Relaxed structures from a DFT study of Zr on Si's site in GeSi3 (P-4m2)

They can include metastable forms and reference structures, such as a clean host or a free molecule. Learned potentials proposed many of the starting structures, and made any amorphous part.

A periodic cell (Ge24Si71Zr, charge +1, atomic moments summing to 0.6 μB), relaxed in r2SCAN:
96
Lattice="7.7711 0 -10.9852 3.8855 11.6566 -5.4926 7.7711 3.8855 10.9852" pbc="T T T"
Si 9.722 9.719 -13.723
Si 9.704 7.785 -12.373
Si 9.662 11.601 -12.312
Si 13.657 11.591 -12.293
Ge 11.651 7.768 -10.983
Ge 11.654 11.652 -10.974
Ge 7.728 11.631 -10.924
Ge 7.766 0.396 -10.707
Si 7.744 5.806 -9.61
Si 11.635 5.825 -9.583
Si 11.653 9.707 -9.575
Si 7.72 9.712 -9.51
Si 15.563 13.616 -9.525
Zr 7.769 2.75 -9.001
Si 9.691 5.787 -8.252
Si 9.987 1.802 -8.151
Si 9.706 9.694 -8.235
Si 13.593 9.716 -8.224
Si 5.784 9.763 -8.157
Si 9.748 3.84 -6.891
Si 5.762 3.865 -6.879
Si 9.693 7.748 -6.895
Si 5.815 7.785 -6.88
Si 13.582 7.777 -6.883
Si 9.703 11.649 -6.905
Si 13.595 11.663 -6.89
Si 5.74 11.727 -6.779
Ge 7.759 3.852 -5.514
Ge 11.678 3.876 -5.466
Ge 7.76 7.775 -5.488
Ge 11.636 7.768 -5.491
Ge 3.891 7.875 -5.465
Ge 7.767 11.651 -5.501
Ge 11.642 11.676 -5.508
Ge 15.536 11.681 -5.483
Si 3.875 1.945 -4.071
Si 7.764 1.933 -4.082
Si 7.765 5.823 -4.107
Si 11.644 5.832 -4.082
Si 3.895 5.909 -4.092
Si 7.762 9.723 -4.079
Si 11.615 9.739 -4.117
Si 15.525 9.739 -4.082
Si 3.892 9.874 -4.079
Si 11.703 13.605 -4.086
Si 15.553 13.62 -4.075
Si 13.548 9.768 -2.787
Si 17.497 9.766 -2.776
Si 1.936 1.938 -2.735
Si 5.82 1.94 -2.743
Si 9.706 1.948 -2.738
Si 5.832 5.825 -2.747
Si 9.7 5.825 -2.748
Si 13.581 5.83 -2.738
Si 5.825 9.71 -2.731
Si 9.7 9.725 -2.739
Si 9.79 13.603 -2.732
Si 13.623 13.617 -2.729
Si 2.004 3.93 -1.482
Si 13.509 7.825 -1.485
Si 5.829 3.884 -1.401
Si 9.703 3.89 -1.4
Si 5.827 7.767 -1.397
Si 9.688 7.778 -1.404
Si 9.717 11.664 -1.382
Si 13.577 11.674 -1.391
Si 13.669 3.971 -1.283
Ge 15.527 7.84 -0.281
Ge 3.888 3.887 0.002
Ge 7.768 3.893 0.01
Ge 11.645 3.895 0
Ge 7.759 7.779 0.018
Ge 11.627 7.786 0.002
Ge 11.65 11.681 0.032
Ge 15.52 11.673 0.015
Ge 7.821 11.644 0.086
Si 4.011 1.933 1.386
Si 7.712 5.836 1.413
Si 11.516 5.835 1.389
Si 11.635 9.723 1.412
Si 11.643 13.627 1.444
Si 7.788 9.7 1.456
Si 13.577 9.701 2.749
Si 13.308 5.722 2.847
Si 5.788 5.834 2.76
Si 9.627 5.846 2.767
Si 9.723 9.734 2.793
Si 9.731 13.676 2.827
Si 5.833 3.89 4.096
Si 9.699 3.901 4.107
Si 9.694 7.787 4.114
Si 9.719 11.7 4.119
Ge 7.763 3.901 5.519
Ge 7.75 7.79 5.512
Ge 11.616 7.8 5.541
Si 7.759 5.85 6.914

A periodic cell (Ge24Si71Zr), relaxed in r2SCAN:
96
Lattice="7.7711 0 -10.9852 3.8855 11.6566 -5.4926 7.7711 3.8855 10.9852" pbc="T T T"
Si 13.535 11.728 -12.488
Si 9.718 7.771 -12.389
Si 9.675 11.589 -12.305
Ge 7.952 4.126 -11.053
Ge 11.664 7.771 -10.99
Ge 11.668 11.65 -10.985
Si 11.64 5.831 -9.59
Si 7.778 5.948 -9.566
Si 7.779 9.711 -9.571
Si 11.666 9.714 -9.58
Si 15.525 13.597 -9.61
Si 9.39 1.942 -8.479
Si 9.712 5.832 -8.227
Si 9.724 9.709 -8.239
Si 13.603 9.708 -8.241
Si 5.671 1.946 -7.949
Si 9.658 3.818 -6.989
Si 5.914 11.606 -6.976
Si 5.834 7.77 -6.898
Si 9.724 7.774 -6.885
Si 13.596 7.769 -6.894
Si 9.721 11.655 -6.895
Si 13.602 11.659 -6.901
Si 5.785 3.959 -6.81
Ge 4.048 11.427 -5.562
Ge 7.781 3.895 -5.496
Ge 11.602 3.868 -5.542
Ge 7.777 7.769 -5.495
Ge 11.664 7.77 -5.482
Ge 7.787 11.661 -5.493
Ge 11.663 11.656 -5.498
Ge 15.538 11.651 -5.5
Si 3.892 1.946 -4.096
Si 7.766 1.951 -4.095
Si 3.894 5.834 -4.086
Si 7.784 5.834 -4.085
Si 11.656 5.812 -4.101
Si 3.892 9.605 -4.079
Si 7.767 9.715 -4.092
Si 11.66 9.719 -4.083
Si 15.544 9.718 -4.09
Si 11.623 13.601 -4.091
Si 15.537 13.594 -4.088
Si 9.714 1.943 -2.754
Si 5.839 5.826 -2.751
Si 13.577 13.599 -2.757
Si 17.48 13.587 -2.751
Si 5.833 1.943 -2.746
Si 9.727 5.825 -2.746
Si 13.616 5.807 -2.743
Si 5.827 9.709 -2.742
Si 9.713 9.706 -2.747
Si 13.603 9.716 -2.741
Si 2.035 3.924 -1.493
Si 13.652 3.849 -1.399
Si 5.848 3.889 -1.4
Si 9.736 3.889 -1.397
Si 5.839 7.77 -1.404
Si 9.73 7.763 -1.396
Si 13.645 7.774 -1.391
Si 9.687 11.664 -1.422
Si 13.595 11.668 -1.4
Ge 7.713 11.673 -0.065
Ge 3.906 3.877 -0.005
Ge 7.788 3.884 0.002
Ge 11.692 3.888 0.015
Ge 7.778 7.768 0.001
Ge 11.682 7.77 0.019
Ge 11.633 11.657 -0.021
Ge 15.548 11.716 -0.018
Ge 15.503 15.518 0.04
Zr 14.777 5.839 0.87
Si 3.754 1.947 1.41
Si 7.748 5.832 1.406
Si 7.75 9.737 1.37
Si 11.646 9.729 1.401
Si 11.651 13.595 1.392
Si 11.643 5.833 1.465
Si 5.756 1.941 2.713
Si 5.806 5.824 2.744
Si 9.691 9.713 2.722
Si 13.589 9.718 2.737
Si 9.702 13.576 2.722
Si 13.614 13.555 2.703
Si 9.677 5.824 2.757
Si 5.796 3.875 4.078
Si 9.699 3.879 4.098
Si 9.697 7.779 4.089
Si 9.708 11.645 4.081
Ge 7.744 3.876 5.478
Ge 7.763 7.77 5.492
Ge 11.61 7.792 5.528
Ge 11.658 11.6 5.466
Si 7.775 5.823 6.886
Si 9.72 5.816 8.218
Si 9.737 9.752 8.197

A periodic cell (Ge12Si35Zr), relaxed in r2SCAN:
48
Lattice="-3.8855 -7.7711 -5.4926 3.8855 -7.7711 5.4926 -7.7711 3.8855 5.4926" pbc="T T T"
Si -6.008 -5.84 -2.61
Si -1.978 -11.65 -1.457
Si -5.857 -7.806 -1.357
Si -1.903 -7.804 -1.362
Si -5.857 -3.871 -1.358
Si -1.901 -3.858 -1.358
Ge -3.879 -11.661 0.003
Ge -3.875 -7.775 0.003
Ge 0.021 -7.798 0.047
Ge -7.785 -3.879 0.045
Ge -3.871 -3.878 -0.002
Ge 0.026 -3.88 0.049
Zr -0.003 -13.649 1.37
Si -0.026 -9.761 1.415
Si -3.892 -9.72 1.397
Si -7.763 -5.844 1.409
Si -3.857 -5.819 1.381
Si 0.003 -5.843 1.404
Si -3.867 -1.96 1.419
Si -7.727 -1.937 1.432
Si 0.008 -1.922 1.423
Si -5.833 -9.725 2.738
Si -9.71 -5.81 2.737
Si -5.79 -5.814 2.714
Si -1.965 -9.735 2.758
Si 1.926 -5.857 2.754
Si -1.933 -5.839 2.753
Si -5.796 -1.949 2.767
Si -1.935 -1.942 2.759
Si -9.536 -1.939 2.889
Si -5.777 -11.697 4.03
Si -5.781 -7.757 4.031
Si 1.893 -7.837 4.028
Si -1.934 -7.789 4.085
Si -5.827 -3.901 4.092
Si -1.933 -3.892 4.086
Si -5.824 -0.003 4.094
Ge -7.765 -7.649 5.339
Ge -3.878 -7.792 5.493
Ge 0.008 -7.811 5.494
Ge -3.882 -3.896 5.49
Ge -3.907 -0.036 5.535
Si -0.026 -5.859 6.865
Si -3.905 -5.846 6.873
Si -3.907 -1.977 6.916
Si -5.846 -5.885 8.199
Si -1.951 -5.863 8.198
Ge -3.887 -4.071 10.799

A periodic cell (Ge24Si71Zr), relaxed in r2SCAN:
96
Lattice="7.7711 0 -10.9852 3.8855 11.6566 -5.4926 7.7711 3.8855 10.9852" pbc="T T T"
Si 9.711 7.775 -12.393
Si 9.685 11.626 -12.356
Si 13.622 11.619 -12.357
Ge 11.651 7.769 -10.991
Ge 11.653 11.659 -10.988
Si 11.643 5.83 -9.585
Si 7.766 5.867 -9.59
Si 7.767 9.707 -9.585
Si 11.654 9.716 -9.586
Si 15.527 13.585 -9.602
Zr 7.78 1.956 -9.519
Si 9.706 5.829 -8.249
Si 9.711 9.708 -8.247
Si 13.597 9.706 -8.244
Si 13.597 13.591 -8.244
Si 9.955 1.939 -8.09
Si 5.795 3.91 -6.858
Si 9.743 3.919 -6.858
Si 5.828 7.762 -6.896
Si 9.715 7.77 -6.898
Si 13.593 7.77 -6.895
Si 5.848 11.63 -6.934
Si 9.706 11.658 -6.903
Si 13.597 11.651 -6.9
Ge 3.865 3.894 -5.464
Ge 7.77 3.88 -5.494
Ge 11.674 3.907 -5.464
Ge 7.772 7.768 -5.499
Ge 11.654 7.773 -5.495
Ge 7.767 11.651 -5.5
Ge 11.65 11.664 -5.511
Ge 15.54 11.654 -5.498
Si 3.884 1.942 -4.09
Si 7.765 1.945 -4.085
Si 3.884 5.831 -4.084
Si 7.772 5.83 -4.091
Si 11.668 5.849 -4.071
Si 3.887 9.679 -4.107
Si 7.769 9.715 -4.093
Si 11.643 9.732 -4.109
Si 15.541 9.717 -4.091
Si 11.688 13.601 -4.094
Si 15.553 13.6 -4.094
Si 1.955 5.842 -2.763
Si 5.824 9.706 -2.761
Si 9.711 9.708 -2.756
Si 13.578 9.727 -2.778
Si 9.764 13.595 -2.754
Si 13.62 13.595 -2.754
Si 17.491 13.594 -2.761
Si 5.82 1.94 -2.75
Si 5.83 5.827 -2.748
Si 9.714 5.826 -2.748
Si 13.605 5.829 -2.743
Si 1.968 3.899 -1.444
Si 5.828 3.886 -1.404
Si 9.709 3.884 -1.406
Si 13.57 3.856 -1.446
Si 5.824 7.774 -1.403
Si 9.708 7.771 -1.403
Si 13.57 7.798 -1.438
Si 9.711 11.652 -1.409
Si 13.6 11.657 -1.408
Ge 15.541 7.914 -0.13
Ge 3.884 3.887 -0.006
Ge 7.769 3.883 -0.003
Ge 11.653 3.879 -0.009
Ge 7.765 7.764 -0.002
Ge 11.65 7.772 -0.004
Ge 7.784 11.617 0.017
Ge 11.654 11.651 -0.011
Ge 15.543 11.679 -0.011
Ge 15.52 15.527 0.018
Si 3.961 1.945 1.392
Si 7.737 5.827 1.402
Si 11.579 5.829 1.394
Si 7.78 9.694 1.422
Si 11.652 9.715 1.4
Si 11.651 13.596 1.398
Si 5.806 5.826 2.742
Si 9.662 5.824 2.742
Si 13.593 9.707 2.737
Si 9.689 13.571 2.715
Si 13.606 13.573 2.729
Si 9.72 9.695 2.751
Si 13.37 5.825 2.883
Si 5.824 3.886 4.086
Si 9.707 3.882 4.086
Si 9.711 7.765 4.098
Si 9.709 11.646 4.086
Ge 11.647 15.417 5.371
Ge 7.765 3.882 5.489
Ge 7.764 7.769 5.491
Ge 11.655 11.628 5.48
Si 7.767 5.83 6.893
Si 9.71 5.818 8.225

A periodic cell (Ge12Si35Zr, charge +1, atomic moments summing to 0.5 μB), relaxed in r2SCAN:
48
Lattice="-3.8855 -7.7711 -5.4926 3.8855 -7.7711 5.4926 -7.7711 3.8855 5.4926" pbc="T T T"
Si -1.981 -9.706 -2.783
Si -6.11 -6.044 -2.733
Si -2.023 -11.66 -1.492
Si -5.922 -7.899 -1.359
Si -1.941 -7.838 -1.369
Si -5.926 -3.975 -1.421
Si -1.889 -3.906 -1.418
Ge -3.903 -3.928 -0.075
Ge -3.925 -7.812 -0.033
Ge -7.851 -3.923 -0.01
Ge 0.008 -3.828 0.035
Ge -0.055 -15.142 0.241
Si -3.918 -9.766 1.348
Si -3.897 -5.858 1.334
Si 0.015 -9.73 1.406
Si -7.8 -5.857 1.392
Si -0.022 -5.828 1.401
Si -7.701 -1.962 1.358
Si -3.894 -1.979 1.361
Si -0.034 -1.784 1.388
Zr -0.087 -12.59 2.103
Si -1.982 -9.807 2.697
Si -5.843 -9.742 2.706
Si -1.976 -5.889 2.707
Si 1.911 -5.872 2.736
Si -5.822 -5.8 2.669
Si -5.809 -1.956 2.729
Si -1.964 -2.011 2.714
Si 1.955 -9.706 2.78
Si -9.528 -2.057 2.78
Si -5.767 -7.752 3.963
Si -1.97 -7.84 4.046
Si -1.974 -3.951 4.051
Si -5.833 -3.902 4.058
Si -5.86 -0.001 4.071
Si -5.955 -11.595 4.156
Si 1.952 -7.724 4.187
Ge -7.76 -7.733 5.2
Ge -3.903 -7.79 5.466
Ge -0.061 -7.802 5.475
Ge -7.769 -3.896 5.476
Ge -3.905 -3.905 5.469
Ge -0.037 -3.93 5.454
Ge -3.956 -0.05 5.527
Si -3.935 -5.839 6.869
Si -0.185 -5.849 6.874
Si -3.928 -1.987 6.895
Si -2.068 -5.792 8.283

A periodic cell (Ge12Si35Zr, charge +2), relaxed in HSE06:
48
Lattice="-3.8855 -7.7711 -5.4926 3.8855 -7.7711 5.4926 -7.7711 3.8855 5.4926" pbc="T T T"
Si -5.964 -6.027 -2.792
Si -1.982 -11.662 -1.462
Si -5.878 -7.862 -1.363
Si -1.929 -7.82 -1.381
Si -5.905 -3.935 -1.363
Si -1.858 -3.895 -1.383
Ge -3.893 -7.793 -0.024
Ge -7.84 -3.922 0.026
Ge -3.869 -3.896 -0.014
Ge -0.02 -15.316 0.118
Si -3.88 -9.746 1.353
Si 0.037 -9.689 1.393
Si -7.762 -5.868 1.397
Si -3.863 -5.851 1.355
Si -0.002 -5.836 1.411
Si -7.697 -1.945 1.381
Si -3.862 -1.946 1.386
Si -0.004 -1.82 1.432
Zr -0.052 -12.263 2.337
Si -1.954 -9.772 2.722
Si -5.811 -9.721 2.703
Si -1.947 -5.873 2.731
Si -9.7 -5.826 2.727
Si -5.796 -5.799 2.687
Si -9.6 -2.072 2.712
Si -5.79 -1.95 2.739
Si -1.94 -1.995 2.744
Si -5.756 -7.751 3.986
Si -5.885 -11.592 4.12
Si -1.942 -7.819 4.072
Si -5.79 -3.896 4.064
Si -1.939 -3.94 4.073
Si -5.816 0.006 4.074
Si 1.939 -7.722 4.159
Ge -7.732 -7.856 5.263
Ge -7.744 -3.866 5.442
Ge -3.885 -7.788 5.476
Ge -0.031 -7.785 5.492
Ge -3.87 -3.902 5.482
Ge 0 -3.915 5.471
Ge -7.709 0.046 5.53
Ge -3.914 -0.048 5.526
Si -3.897 -5.838 6.873
Si -0.108 -5.83 6.892
Si -3.896 -1.983 6.897
Si -5.832 -1.964 8.23
Si -5.784 -5.829 8.269
Si -2.019 -5.801 8.275

A periodic cell (Ge12Si35Zr, charge +1, net moment 1 μB), relaxed in HSE06:
48
Lattice="-3.8855 -7.7711 -5.4926 3.8855 -7.7711 5.4926 -7.7711 3.8855 5.4926" pbc="T T T"
Si -5.977 -5.977 -2.762
Si -1.969 -11.672 -1.47
Si -5.869 -7.85 -1.382
Si -1.93 -7.815 -1.398
Si -1.84 -3.911 -1.369
Si -5.938 -3.955 -1.347
Ge -3.891 -7.797 -0.027
Ge -7.868 -3.895 0.046
Ge -3.874 -3.893 -0.015
Ge -0.026 -15.259 0.134
Si -3.882 -9.749 1.358
Si 0.024 -9.691 1.379
Si -7.769 -5.863 1.392
Si -3.863 -5.849 1.351
Si 0.004 -5.835 1.406
Si -7.704 -1.931 1.399
Si -3.855 -1.947 1.384
Si 0.004 -1.801 1.383
Zr -0.043 -12.226 2.349
Si -1.957 -9.777 2.737
Si -5.811 -9.739 2.717
Si -1.945 -5.874 2.729
Si 1.939 -5.876 2.744
Si -9.716 -5.833 2.718
Si -5.8 -5.812 2.686
Si -9.602 -2.038 2.73
Si -5.782 -1.953 2.74
Si -1.919 -1.989 2.729
Si -5.769 -7.759 3.99
Si -5.909 -11.627 4.121
Si -1.937 -7.82 4.075
Si 1.972 -7.766 4.147
Si -5.795 -3.903 4.064
Si -1.937 -3.933 4.066
Si -5.812 0.001 4.072
Ge -7.739 -7.876 5.286
Ge -7.754 -3.866 5.447
Ge -3.887 -7.783 5.473
Ge -0.007 -7.79 5.479
Ge -3.872 -3.898 5.482
Ge 0.007 -3.918 5.466
Ge -3.9 -0.046 5.517
Ge -7.7 0.052 5.548
Si -3.902 -5.84 6.871
Si -0.099 -5.842 6.879
Si -3.893 -1.979 6.902
Si -5.801 -5.846 8.261
Si -2.004 -5.81 8.257

A periodic cell (Ge12Si35Zr), relaxed in HSE06:
48
Lattice="-3.8855 -7.7711 -5.4926 3.8855 -7.7711 5.4926 -7.7711 3.8855 5.4926" pbc="T T T"
Si -6.101 -6.005 -2.694
Si -2.002 -11.619 -1.504
Si -5.87 -3.956 -1.431
Si -1.855 -3.895 -1.41
Si -5.894 -7.87 -1.334
Si -1.895 -7.835 -1.339
Ge -3.861 -3.898 -0.073
Ge -3.889 -7.787 -0.01
Ge 0.032 -7.824 0.045
Ge -7.804 -3.903 -0.012
Ge 0.03 -3.824 0.056
Ge -0.025 -15.169 0.228
Si -3.849 -5.819 1.339
Si 0.027 -9.792 1.44
Si -3.893 -9.737 1.378
Si -7.768 -5.831 1.402
Si 0.014 -5.831 1.398
Si -7.654 -1.958 1.37
Si -3.848 -1.965 1.372
Si -0.006 -1.774 1.361
Zr -0.018 -12.863 1.911
Si -1.962 -9.767 2.738
Si -5.823 -9.729 2.739
Si -1.934 -5.857 2.732
Si -9.743 -5.785 2.701
Si -5.775 -5.774 2.677
Si -1.918 -1.969 2.73
Si -5.761 -1.932 2.744
Si 1.962 -9.695 2.803
Si 1.926 -5.862 2.769
Si -9.445 -2.041 2.838
Si -5.734 -7.721 3.969
Si -1.947 -7.807 4.071
Si -5.819 -3.881 4.081
Si -1.938 -3.91 4.068
Si -5.832 0.017 4.089
Si -5.93 -11.604 4.166
Si 2 -7.74 4.188
Ge -7.742 -7.694 5.184
Ge -3.882 -7.769 5.495
Ge -0.014 -7.787 5.486
Ge -3.879 -3.888 5.487
Ge 0.002 -3.905 5.48
Ge -3.932 -0.039 5.555
Si -3.925 -5.82 6.891
Si -0.157 -5.846 6.88
Si -3.911 -1.978 6.926
Si -2.037 -5.776 8.286

A periodic cell (Ge12Si35Zr, charge -1, net moment 1 μB), relaxed in HSE06:
48
Lattice="-3.8855 -7.7711 -5.4926 3.8855 -7.7711 5.4926 -7.7711 3.8855 5.4926" pbc="T T T"
Si -6.044 -5.818 -2.635
Si -1.942 -11.629 -1.487
Si -5.853 -7.787 -1.397
Si -1.866 -7.777 -1.396
Si -5.852 -3.853 -1.399
Si -1.87 -3.824 -1.379
Ge -3.858 -11.645 -0.041
Ge -3.858 -7.75 -0.045
Ge -3.858 -3.869 -0.048
Ge -7.771 -3.847 0.015
Si -0.008 -9.774 1.345
Si -3.838 -5.803 1.345
Si -3.884 -9.702 1.35
Si -7.742 -5.821 1.371
Si 0.036 -5.824 1.364
Si -7.687 -1.905 1.395
Si -3.832 -1.94 1.365
Si 0.042 -1.887 1.36
Zr 0.039 -13.659 1.491
Si -5.818 -9.708 2.711
Si -1.946 -9.719 2.704
Si -9.691 -5.784 2.706
Si -5.771 -5.795 2.686
Si -1.905 -5.818 2.713
Si -5.754 -1.929 2.719
Si -1.899 -1.921 2.709
Si -9.448 -1.901 2.896
Si -5.777 -11.68 4.007
Si -1.92 -7.774 4.041
Si 1.925 -7.83 3.993
Si -5.795 -7.738 4.008
Si -1.912 -3.866 4.043
Si -5.81 -3.875 4.055
Si -5.812 0.011 4.061
Ge -7.759 -7.735 5.344
Ge -3.868 -7.764 5.448
Ge 0.028 -7.783 5.448
Ge -7.725 -3.903 5.518
Ge -3.863 -3.878 5.452
Ge -7.725 0.032 5.523
Ge -3.892 -0.024 5.505
Si -3.903 -5.825 6.841
Si -0.041 -5.835 6.83
Si -3.892 -1.962 6.884
Si -5.853 -5.868 8.164
Si -1.953 -5.842 8.167
Si -5.825 -1.956 8.226
Ge -3.875 -3.974 10.781

A periodic cell (Ge12Si35Zr, charge -2, net moment 2 μB), relaxed in HSE06:
48
Lattice="-3.8855 -7.7711 -5.4926 3.8855 -7.7711 5.4926 -7.7711 3.8855 5.4926" pbc="T T T"
Si -5.997 -5.837 -2.645
Si -1.978 -11.62 -1.482
Si -5.871 -7.785 -1.375
Si -5.886 -3.88 -1.382
Si -1.884 -7.797 -1.349
Si -1.879 -3.829 -1.337
Ge -3.874 -11.656 -0.005
Ge -3.881 -7.764 -0.008
Ge -7.804 -3.855 0.04
Ge -3.882 -3.87 -0.023
Ge 0.027 -7.808 0.072
Ge 0.037 -3.84 0.08
Si -0.023 -9.799 1.374
Si -3.903 -9.712 1.387
Si -7.769 -5.824 1.402
Si -3.857 -5.805 1.367
Si 0.012 -5.83 1.398
Si -7.72 -1.92 1.431
Si -3.853 -1.949 1.401
Si 0.015 -1.854 1.383
Zr 0.095 -13.601 1.502
Si 1.907 -9.772 2.701
Si -5.839 -9.72 2.735
Si -1.959 -9.735 2.737
Si -9.721 -5.778 2.725
Si -5.786 -5.8 2.705
Si -1.93 -5.829 2.745
Si -5.779 -1.933 2.746
Si -1.915 -1.925 2.741
Si 1.92 -5.847 2.764
Si -9.442 -1.919 2.967
Si -5.825 -11.684 4.038
Si 1.894 -7.838 4.012
Si -5.819 -7.741 4.021
Si -1.946 -7.789 4.07
Si -5.837 -3.884 4.08
Si -1.932 -3.874 4.072
Si -5.831 0.005 4.09
Ge -7.796 -7.725 5.333
Ge -3.898 -7.776 5.481
Ge 0.005 -7.793 5.479
Ge -3.886 -3.887 5.482
Ge -3.906 -0.029 5.539
Si -3.916 -5.836 6.874
Si -0.037 -5.85 6.866
Si -3.92 -1.969 6.914
Si -1.956 -5.849 8.197
Ge -3.927 -3.934 10.833

A periodic cell (Ge12Si35Zr, charge -4), relaxed in HSE06:
48
Lattice="-3.8855 -7.7711 -5.4926 3.8855 -7.7711 5.4926 -7.7711 3.8855 5.4926" pbc="T T T"
Zr -2.899 -5.809 -3.387
Si -5.634 -5.879 -2.856
Si -2.003 -9.781 -2.734
Si -2.158 -7.794 -1.558
Si -5.866 -3.98 -1.466
Si -2.092 -3.836 -1.54
Si -1.865 -11.69 -1.368
Si -5.913 -7.739 -1.427
Ge -0.156 -7.81 -0.057
Ge -7.822 -3.91 -0.095
Ge -3.973 -7.819 0.005
Ge -3.94 -3.852 -0.018
Ge -0.119 -3.816 -0.042
Ge 0.049 -11.852 0.149
Ge 0.047 -15.345 0.151
Si -7.931 -1.91 1.205
Si -3.912 -5.823 1.344
Si -0.016 -5.821 1.317
Si -0.03 -9.763 1.355
Si -3.943 -9.746 1.42
Si -7.851 -5.816 1.371
Si -3.963 -1.927 1.417
Si -0.044 -1.875 1.368
Si -1.957 -9.763 2.734
Si 1.91 -9.641 2.731
Si -5.866 -5.807 2.674
Si -1.944 -5.82 2.691
Si -6.009 -1.907 2.692
Si -1.981 -1.921 2.737
Si -5.888 -9.732 2.759
Si 1.886 -5.835 2.761
Si -8.541 -1.934 3.533
Si -1.928 -7.771 4.012
Si -5.924 -7.726 4.039
Si -5.937 -3.871 4.031
Si -5.934 -11.714 4.056
Si 2.027 -7.744 4.121
Si -1.966 -3.879 4.061
Si -5.922 0.031 4.051
Ge 0.016 -7.786 5.448
Ge -3.91 -7.717 5.357
Ge -3.955 -3.893 5.448
Ge 0.009 -3.909 5.475
Ge -3.967 -0.007 5.477
Si 0.078 -5.865 6.879
Si -3.914 -5.842 6.853
Si -3.952 -1.954 6.88
Si -1.922 -5.836 8.156

A periodic cell (Ge12Si35Zr, charge -3, net moment 1 μB), relaxed in HSE06:
48
Lattice="-3.8855 -7.7711 -5.4926 3.8855 -7.7711 5.4926 -7.7711 3.8855 5.4926" pbc="T T T"
Zr -2.937 -5.828 -3.378
Si -5.664 -5.886 -2.847
Si -2 -9.767 -2.728
Si -2.126 -7.811 -1.508
Si -5.866 -3.977 -1.46
Si -2.081 -3.813 -1.55
Si -1.873 -11.684 -1.364
Si -5.919 -7.749 -1.415
Ge -7.826 -3.903 -0.095
Ge -3.974 -7.825 0.014
Ge -0.135 -7.805 -0.028
Ge -3.94 -3.876 -0.028
Ge -0.128 -3.793 -0.047
Ge 0.069 -15.333 0.111
Ge 0.034 -11.862 0.159
Si -7.904 -1.896 1.202
Si -0.016 -5.797 1.314
Si -3.944 -9.756 1.42
Si -0.032 -9.773 1.359
Si -7.848 -5.809 1.373
Si -3.91 -5.831 1.353
Si -3.954 -1.951 1.399
Si -0.046 -1.845 1.381
Si -1.963 -9.765 2.736
Si -5.891 -9.735 2.75
Si 1.914 -9.626 2.719
Si -5.866 -5.817 2.678
Si -1.942 -5.822 2.691
Si -6.002 -1.923 2.698
Si -1.987 -1.923 2.737
Si 1.886 -5.823 2.751
Si -8.542 -1.942 3.52
Si -5.915 -11.716 4.037
Si -1.926 -7.775 4.017
Si -5.936 -7.739 4.043
Si -5.934 -3.885 4.039
Si 2.03 -7.732 4.118
Si -1.968 -3.883 4.057
Si -5.925 0.028 4.053
Ge -3.917 -7.709 5.349
Ge 0.022 -7.79 5.448
Ge -3.951 -3.883 5.441
Ge 0.001 -3.91 5.468
Ge -3.973 -0.004 5.479
Si -3.914 -5.828 6.844
Si 0.071 -5.863 6.869
Si -3.953 -1.953 6.876
Si -1.923 -5.844 8.151

A periodic cell (Ge12Si35Zr, charge +2), relaxed in DD-RSH-CAM:
48
Lattice="-3.8855 -7.7711 -5.4926 3.8855 -7.7711 5.4926 -7.7711 3.8855 5.4926" pbc="T T T"
Si -5.961 -6.032 -2.799
Si -1.983 -11.662 -1.47
Si -5.879 -7.864 -1.368
Si -1.93 -7.821 -1.387
Si -5.908 -3.942 -1.367
Si -1.857 -3.899 -1.391
Ge -3.894 -7.792 -0.025
Ge -7.845 -3.923 0.025
Ge -3.869 -3.895 -0.017
Ge -0.02 -15.28 0.144
Si -3.88 -9.747 1.358
Si 0.039 -9.694 1.395
Si -7.763 -5.869 1.402
Si -3.863 -5.849 1.359
Si -0.002 -5.836 1.417
Si -7.697 -1.946 1.386
Si -3.86 -1.946 1.391
Si -0.004 -1.807 1.428
Zr -0.054 -12.263 2.339
Si -1.952 -9.778 2.721
Si -5.81 -9.725 2.705
Si -1.948 -5.876 2.731
Si 1.94 -5.856 2.741
Si -9.703 -5.826 2.724
Si -5.796 -5.796 2.685
Si -9.606 -2.075 2.704
Si -1.935 -1.995 2.741
Si -5.789 -1.95 2.74
Si -5.752 -7.75 3.976
Si -5.9 -11.591 4.125
Si -1.94 -7.824 4.066
Si -5.789 -3.895 4.059
Si -1.938 -3.94 4.065
Si -5.818 0.008 4.069
Si 1.954 -7.725 4.163
Ge -7.729 -7.853 5.257
Ge -7.744 -3.867 5.442
Ge -3.884 -7.789 5.475
Ge -0.026 -7.787 5.489
Ge -3.868 -3.902 5.482
Ge 0 -3.917 5.471
Ge -7.71 0.049 5.534
Ge -3.916 -0.05 5.527
Si -3.898 -5.838 6.878
Si -0.112 -5.833 6.897
Si -3.896 -1.984 6.905
Si -5.784 -5.83 8.271
Si -2.021 -5.797 8.278

A periodic cell (Ge12Si35Zr, charge +1, net moment 1 μB), relaxed in DD-RSH-CAM:
48
Lattice="-3.8855 -7.7711 -5.4926 3.8855 -7.7711 5.4926 -7.7711 3.8855 5.4926" pbc="T T T"
Si -5.975 -5.983 -2.77
Si -1.971 -11.674 -1.478
Si -5.869 -7.852 -1.389
Si -1.931 -7.816 -1.405
Si -5.939 -3.964 -1.352
Si -1.842 -3.917 -1.377
Ge -3.891 -7.797 -0.028
Ge -7.871 -3.896 0.046
Ge -3.874 -3.89 -0.016
Ge -0.027 -15.221 0.158
Si -3.881 -9.749 1.363
Si 0.026 -9.697 1.385
Si -7.77 -5.862 1.397
Si -3.863 -5.846 1.354
Si 0.003 -5.834 1.412
Si -7.702 -1.931 1.405
Si -3.853 -1.946 1.39
Si 0.004 -1.785 1.38
Zr -0.045 -12.225 2.353
Si -1.956 -9.786 2.737
Si -5.811 -9.743 2.718
Si -1.946 -5.878 2.73
Si 1.939 -5.882 2.746
Si -9.718 -5.833 2.715
Si -5.799 -5.811 2.684
Si -9.608 -2.041 2.719
Si -5.78 -1.953 2.742
Si -1.914 -1.99 2.726
Si -5.764 -7.759 3.98
Si -5.921 -11.624 4.127
Si -1.935 -7.827 4.068
Si -5.794 -3.904 4.059
Si -1.935 -3.934 4.059
Si -5.814 0.002 4.067
Si 1.985 -7.768 4.151
Ge -7.737 -7.875 5.28
Ge -7.755 -3.869 5.447
Ge -3.885 -7.784 5.473
Ge -0.004 -7.79 5.478
Ge -3.869 -3.897 5.482
Ge 0.007 -3.919 5.465
Ge -3.901 -0.047 5.518
Ge -7.702 0.056 5.549
Si -3.902 -5.839 6.876
Si -0.104 -5.843 6.884
Si -3.894 -1.979 6.908
Si -5.8 -5.848 8.263
Si -2.007 -5.806 8.261
